Relaxed structures from a DFT study of CH3F adsorbed on Ir(111), with a quarter layer of O in fcc hollows (2×2)

They can include metastable forms and reference structures, such as a clean host or a free molecule. Learned potentials proposed many of the starting structures, and made any amorphous part.

A slab (CFH3Ir64O4), relaxed in r2SCAN+rVV10 with the first 32 atoms held:
73
Lattice="10.8437 0 0 -5.4218 9.3909 0 0 0 25" pbc="T T F"
Ir 0 1.565 5
Ir 2.711 1.565 5
Ir 5.422 1.565 5
Ir 8.133 1.565 5
Ir -1.355 3.913 5
Ir 1.355 3.913 5
Ir 4.066 3.913 5
Ir 6.777 3.913 5
Ir -2.711 6.261 5
Ir 0 6.261 5
Ir 2.711 6.261 5
Ir 5.422 6.261 5
Ir -4.066 8.608 5
Ir -1.355 8.608 5
Ir 1.355 8.608 5
Ir 4.066 8.608 5
Ir 1.355 0.783 7.213
Ir 4.066 0.783 7.213
Ir 6.777 0.783 7.213
Ir 9.488 0.783 7.213
Ir 0 3.13 7.213
Ir 2.711 3.13 7.213
Ir 5.422 3.13 7.213
Ir 8.133 3.13 7.213
Ir -1.355 5.478 7.213
Ir 1.355 5.478 7.213
Ir 4.066 5.478 7.213
Ir 6.777 5.478 7.213
Ir -2.711 7.826 7.213
Ir 0 7.826 7.213
Ir 2.711 7.826 7.213
Ir 5.422 7.826 7.213
Ir -1.351 2.349 9.383
Ir 1.36 2.345 9.397
Ir 6.781 2.346 9.398
Ir 4.07 2.351 9.393
Ir -2.702 4.691 9.377
Ir 0 4.691 9.382
Ir 2.719 4.691 9.386
Ir 5.421 4.691 9.393
Ir -4.061 7.046 9.38
Ir -1.351 7.041 9.4
Ir 1.359 7.045 9.381
Ir 4.071 7.041 9.397
Ir -5.414 9.386 9.38
Ir -2.711 9.385 9.38
Ir 0.008 9.386 9.377
Ir 2.712 9.387 9.383
Ir 0.057 1.597 11.633
Ir 2.645 1.595 11.629
Ir 5.485 1.591 11.624
Ir 8.075 1.599 11.635
Ir 1.348 3.841 11.629
Ir 6.787 3.846 11.624
Ir -1.354 3.913 11.559
Ir 4.069 3.911 11.582
Ir -2.654 6.293 11.633
Ir -0.061 6.296 11.635
Ir 2.77 6.303 11.628
Ir 5.363 6.302 11.629
Ir -1.355 8.543 11.633
Ir 4.067 8.543 11.632
Ir -4.064 8.607 11.56
Ir 1.356 8.607 11.559
O 4.064 0.789 12.838
O 9.489 0.782 12.837
O 1.362 5.474 12.826
O 6.771 5.477 12.838
F 3.954 3.98 14.007
H 4.992 2.362 14.666
H 5.873 3.932 14.674
C 4.931 3.427 14.876
H 4.581 3.618 15.888

A slab (CFH3Ir64O4), relaxed in r2SCAN+rVV10 with the first 32 atoms held:
73
Lattice="10.8437 0 0 -5.4218 9.3909 0 0 0 25" pbc="T T F"
Ir 0 1.565 5
Ir 2.711 1.565 5
Ir 5.422 1.565 5
Ir 8.133 1.565 5
Ir -1.355 3.913 5
Ir 1.355 3.913 5
Ir 4.066 3.913 5
Ir 6.777 3.913 5
Ir -2.711 6.261 5
Ir 0 6.261 5
Ir 2.711 6.261 5
Ir 5.422 6.261 5
Ir -4.066 8.608 5
Ir -1.355 8.608 5
Ir 1.355 8.608 5
Ir 4.066 8.608 5
Ir 1.355 0.783 7.213
Ir 4.066 0.783 7.213
Ir 6.777 0.783 7.213
Ir 9.488 0.783 7.213
Ir 0 3.13 7.213
Ir 2.711 3.13 7.213
Ir 5.422 3.13 7.213
Ir 8.133 3.13 7.213
Ir -1.355 5.478 7.213
Ir 1.355 5.478 7.213
Ir 4.066 5.478 7.213
Ir 6.777 5.478 7.213
Ir -2.711 7.826 7.213
Ir 0 7.826 7.213
Ir 2.711 7.826 7.213
Ir 5.422 7.826 7.213
Ir 1.359 2.345 9.4
Ir 4.07 2.35 9.381
Ir 6.782 2.345 9.397
Ir -1.351 2.351 9.38
Ir -2.703 4.691 9.38
Ir 0 4.69 9.38
Ir 2.719 4.69 9.377
Ir 5.423 4.691 9.383
Ir -4.062 7.044 9.383
Ir -1.351 7.041 9.397
Ir 1.359 7.047 9.393
Ir 4.07 7.041 9.398
Ir -5.413 9.386 9.377
Ir -2.711 9.387 9.381
Ir 0.008 9.386 9.386
Ir 2.71 9.386 9.393
Ir 0.057 1.597 11.632
Ir 2.65 1.6 11.635
Ir 5.481 1.607 11.629
Ir 8.074 1.607 11.629
Ir 1.357 3.848 11.632
Ir 6.778 3.848 11.632
Ir -1.353 3.911 11.56
Ir 4.068 3.911 11.559
Ir -2.654 6.292 11.632
Ir -0.065 6.291 11.629
Ir 2.774 6.286 11.624
Ir 5.364 6.294 11.635
Ir -1.362 8.536 11.628
Ir 4.076 8.54 11.624
Ir -4.064 8.608 11.559
Ir 1.359 8.606 11.582
O 4.073 0.779 12.826
O 9.481 0.781 12.837
O 1.354 5.484 12.838
O 6.778 5.478 12.837
F 1.251 8.669 14.008
H 2.294 7.05 14.655
H 3.168 8.624 14.681
C 2.228 8.114 14.875
H 1.873 8.293 15.887

A slab (CFH3Ir64O4), relaxed in r2SCAN+rVV10 with the first 32 atoms held:
73
Lattice="10.8437 0 0 -5.4218 9.3909 0 0 0 25" pbc="T T F"
Ir 0 1.565 5
Ir 2.711 1.565 5
Ir 5.422 1.565 5
Ir 8.133 1.565 5
Ir -1.355 3.913 5
Ir 1.355 3.913 5
Ir 4.066 3.913 5
Ir 6.777 3.913 5
Ir -2.711 6.261 5
Ir 0 6.261 5
Ir 2.711 6.261 5
Ir 5.422 6.261 5
Ir -4.066 8.608 5
Ir -1.355 8.608 5
Ir 1.355 8.608 5
Ir 4.066 8.608 5
Ir 1.355 0.783 7.213
Ir 4.066 0.783 7.213
Ir 6.777 0.783 7.213
Ir 9.488 0.783 7.213
Ir 0 3.13 7.213
Ir 2.711 3.13 7.213
Ir 5.422 3.13 7.213
Ir 8.133 3.13 7.213
Ir -1.355 5.478 7.213
Ir 1.355 5.478 7.213
Ir 4.066 5.478 7.213
Ir 6.777 5.478 7.213
Ir -2.711 7.826 7.213
Ir 0 7.826 7.213
Ir 2.711 7.826 7.213
Ir 5.422 7.826 7.213
Ir 1.36 2.345 9.4
Ir 4.07 2.35 9.382
Ir 6.782 2.345 9.398
Ir -1.351 2.351 9.38
Ir -2.703 4.691 9.38
Ir -0.001 4.689 9.381
Ir 2.719 4.69 9.377
Ir 5.423 4.691 9.383
Ir -4.062 7.044 9.383
Ir -1.351 7.041 9.396
Ir 1.359 7.046 9.392
Ir 4.07 7.042 9.398
Ir -5.413 9.386 9.377
Ir -2.711 9.387 9.381
Ir 0.009 9.386 9.386
Ir 2.709 9.386 9.394
Ir 0.059 1.598 11.632
Ir 2.651 1.6 11.635
Ir 5.481 1.607 11.629
Ir 8.074 1.606 11.63
Ir 1.357 3.848 11.633
Ir 6.778 3.848 11.633
Ir -1.353 3.911 11.561
Ir 4.068 3.911 11.559
Ir -2.655 6.292 11.632
Ir -0.066 6.29 11.628
Ir 2.773 6.285 11.624
Ir 5.364 6.294 11.635
Ir -1.362 8.535 11.628
Ir 4.075 8.541 11.625
Ir -4.064 8.608 11.56
Ir 1.358 8.605 11.582
O 4.074 0.777 12.826
O 9.486 0.783 12.837
O 1.353 5.485 12.836
O 6.777 5.478 12.837
F 1.214 8.572 14.012
H 2.814 7.428 14.527
C 2.296 8.314 14.892
H 2.949 9.184 14.873
H 1.86 8.148 15.874

A slab (CFH3Ir64O4), relaxed in r2SCAN+rVV10 with the first 32 atoms held:
73
Lattice="10.8437 0 0 -5.4218 9.3909 0 0 0 25" pbc="T T F"
Ir 0 1.565 5
Ir 2.711 1.565 5
Ir 5.422 1.565 5
Ir 8.133 1.565 5
Ir -1.355 3.913 5
Ir 1.355 3.913 5
Ir 4.066 3.913 5
Ir 6.777 3.913 5
Ir -2.711 6.261 5
Ir 0 6.261 5
Ir 2.711 6.261 5
Ir 5.422 6.261 5
Ir -4.066 8.608 5
Ir -1.355 8.608 5
Ir 1.355 8.608 5
Ir 4.066 8.608 5
Ir 1.355 0.783 7.213
Ir 4.066 0.783 7.213
Ir 6.777 0.783 7.213
Ir 9.488 0.783 7.213
Ir 0 3.13 7.213
Ir 2.711 3.13 7.213
Ir 5.422 3.13 7.213
Ir 8.133 3.13 7.213
Ir -1.355 5.478 7.213
Ir 1.355 5.478 7.213
Ir 4.066 5.478 7.213
Ir 6.777 5.478 7.213
Ir -2.711 7.826 7.213
Ir 0 7.826 7.213
Ir 2.711 7.826 7.213
Ir 5.422 7.826 7.213
Ir 1.359 2.346 9.397
Ir 4.071 2.349 9.383
Ir 6.781 2.346 9.397
Ir -1.351 2.351 9.393
Ir -2.701 4.69 9.387
Ir 0 4.691 9.392
Ir 2.72 4.691 9.378
Ir 5.422 4.691 9.38
Ir -4.063 7.045 9.381
Ir -1.352 7.041 9.397
Ir 1.36 7.046 9.381
Ir 4.071 7.041 9.4
Ir -5.413 9.386 9.377
Ir -2.71 9.387 9.383
Ir 0.008 9.386 9.38
Ir 2.711 9.385 9.38
Ir 0.064 1.592 11.627
Ir 2.652 1.599 11.635
Ir 5.478 1.597 11.633
Ir 8.068 1.594 11.626
Ir 1.363 3.842 11.628
Ir 6.769 3.844 11.625
Ir -1.355 3.911 11.582
Ir 4.068 3.913 11.559
Ir -2.654 6.302 11.628
Ir -0.061 6.303 11.629
Ir 2.77 6.293 11.634
Ir 5.363 6.295 11.634
Ir -1.355 8.543 11.632
Ir 4.067 8.543 11.633
Ir -4.065 8.607 11.559
Ir 1.358 8.607 11.56
O 4.066 0.782 12.836
O 9.489 0.788 12.837
O 1.348 5.475 12.827
O 6.784 5.475 12.836
F -1.246 3.984 14.01
H 8.635 2.326 14.684
H 7.677 3.85 14.662
C 8.642 3.396 14.879
H -1.871 3.619 15.891

A slab (CFH3Ir64O4), relaxed in rev-vdW-DF2 with the first 32 atoms held:
73
Lattice="10.9141 0 0 -5.4571 9.4519 0 0 0 25.1625" pbc="T T F"
Ir 0 1.575 5.032
Ir 2.729 1.575 5.032
Ir 5.457 1.575 5.032
Ir 8.186 1.575 5.032
Ir -1.364 3.938 5.032
Ir 1.364 3.938 5.032
Ir 4.092 3.938 5.032
Ir 6.821 3.938 5.032
Ir -2.729 6.302 5.032
Ir 0 6.302 5.032
Ir 2.729 6.302 5.032
Ir 5.457 6.302 5.032
Ir -4.092 8.664 5.032
Ir -1.364 8.664 5.032
Ir 1.364 8.664 5.032
Ir 4.092 8.664 5.032
Ir 1.364 0.788 7.26
Ir 4.092 0.788 7.26
Ir 6.821 0.788 7.26
Ir 9.55 0.788 7.26
Ir 0 3.15 7.26
Ir 2.729 3.15 7.26
Ir 5.457 3.15 7.26
Ir 8.186 3.15 7.26
Ir -1.364 5.514 7.26
Ir 1.364 5.514 7.26
Ir 4.092 5.514 7.26
Ir 6.821 5.514 7.26
Ir -2.729 7.877 7.26
Ir 0 7.877 7.26
Ir 2.729 7.877 7.26
Ir 5.457 7.877 7.26
Ir -1.361 2.364 9.445
Ir -2.721 4.723 9.439
Ir 0 4.723 9.444
Ir 2.736 4.722 9.446
Ir -4.089 7.091 9.443
Ir 1.367 7.09 9.444
Ir -5.451 9.448 9.442
Ir -2.728 9.448 9.443
Ir 0.007 9.447 9.439
Ir 2.73 9.449 9.445
Ir 1.368 2.361 9.464
Ir 4.096 2.366 9.452
Ir 6.824 2.361 9.464
Ir 5.456 4.722 9.451
Ir -1.361 7.087 9.467
Ir 4.096 7.087 9.464
Ir -1.363 3.938 11.634
Ir -4.091 8.663 11.635
Ir 1.365 8.663 11.634
Ir 0.053 1.606 11.706
Ir 2.669 1.604 11.704
Ir 5.514 1.6 11.697
Ir 8.131 1.607 11.709
Ir 1.359 3.873 11.702
Ir 4.096 3.937 11.651
Ir 6.828 3.877 11.697
Ir -2.677 6.331 11.705
Ir -0.056 6.334 11.709
Ir 2.782 6.339 11.702
Ir 5.402 6.339 11.703
Ir -1.364 8.605 11.705
Ir 4.093 8.604 11.705
O 4.092 0.794 12.931
O 9.55 0.788 12.929
O 1.37 5.511 12.921
O 6.816 5.511 12.931
F 3.98 4.002 14.213
H 5.924 3.946 14.848
H 5.031 2.369 14.856
C 4.974 3.444 15.066
H 4.647 3.634 16.095

A slab (CFH3Ir64O4), relaxed in vdW-DF2 with the first 32 atoms held:
73
Lattice="11.2731 0 0 -5.6365 9.7628 0 0 0 25.99" pbc="T T F"
Ir 0 1.627 5.198
Ir 2.818 1.627 5.198
Ir 5.637 1.627 5.198
Ir 8.455 1.627 5.198
Ir -1.409 4.068 5.198
Ir 1.409 4.068 5.198
Ir 4.227 4.068 5.198
Ir 7.045 4.068 5.198
Ir -2.818 6.509 5.198
Ir 0 6.509 5.198
Ir 2.818 6.509 5.198
Ir 5.637 6.509 5.198
Ir -4.227 8.949 5.198
Ir -1.409 8.949 5.198
Ir 1.409 8.949 5.198
Ir 4.227 8.949 5.198
Ir 1.409 0.814 7.499
Ir 4.227 0.814 7.499
Ir 7.045 0.814 7.499
Ir 9.864 0.814 7.499
Ir 0 3.254 7.499
Ir 2.818 3.254 7.499
Ir 5.637 3.254 7.499
Ir 8.455 3.254 7.499
Ir -1.409 5.695 7.499
Ir 1.409 5.695 7.499
Ir 4.227 5.695 7.499
Ir 7.045 5.695 7.499
Ir -2.818 8.136 7.499
Ir 0 8.136 7.499
Ir 2.818 8.136 7.499
Ir 5.637 8.136 7.499
Ir -1.407 2.441 9.746
Ir -2.81 4.877 9.739
Ir 0 4.879 9.746
Ir 2.826 4.877 9.744
Ir -4.225 7.324 9.744
Ir 1.411 7.323 9.745
Ir -5.629 9.758 9.741
Ir -2.818 9.76 9.744
Ir 0.008 9.758 9.739
Ir 2.819 9.761 9.746
Ir 1.409 2.44 9.769
Ir 4.229 2.443 9.751
Ir 7.046 2.44 9.767
Ir 5.635 4.879 9.751
Ir -1.409 7.322 9.771
Ir 4.228 7.322 9.768
Ir -1.407 4.068 12.005
Ir 4.23 4.066 12.014
Ir -4.224 8.947 12.006
Ir 1.41 8.947 12.004
Ir 0.09 1.678 12.111
Ir 2.714 1.681 12.11
Ir 5.734 1.676 12.103
Ir 8.357 1.683 12.113
Ir 1.404 3.953 12.107
Ir 7.052 3.959 12.103
Ir -2.729 6.562 12.114
Ir -0.106 6.57 12.114
Ir 2.915 6.57 12.107
Ir 5.538 6.572 12.109
Ir -1.411 8.845 12.114
Ir 4.228 8.846 12.111
O 1.411 5.694 13.23
O 4.227 0.824 13.252
O 9.861 0.815 13.254
O 7.037 5.69 13.252
F 4.099 4.129 14.755
H 5.173 2.495 15.38
H 6.049 4.069 15.395
C 5.115 3.556 15.613
H 4.789 3.727 16.636
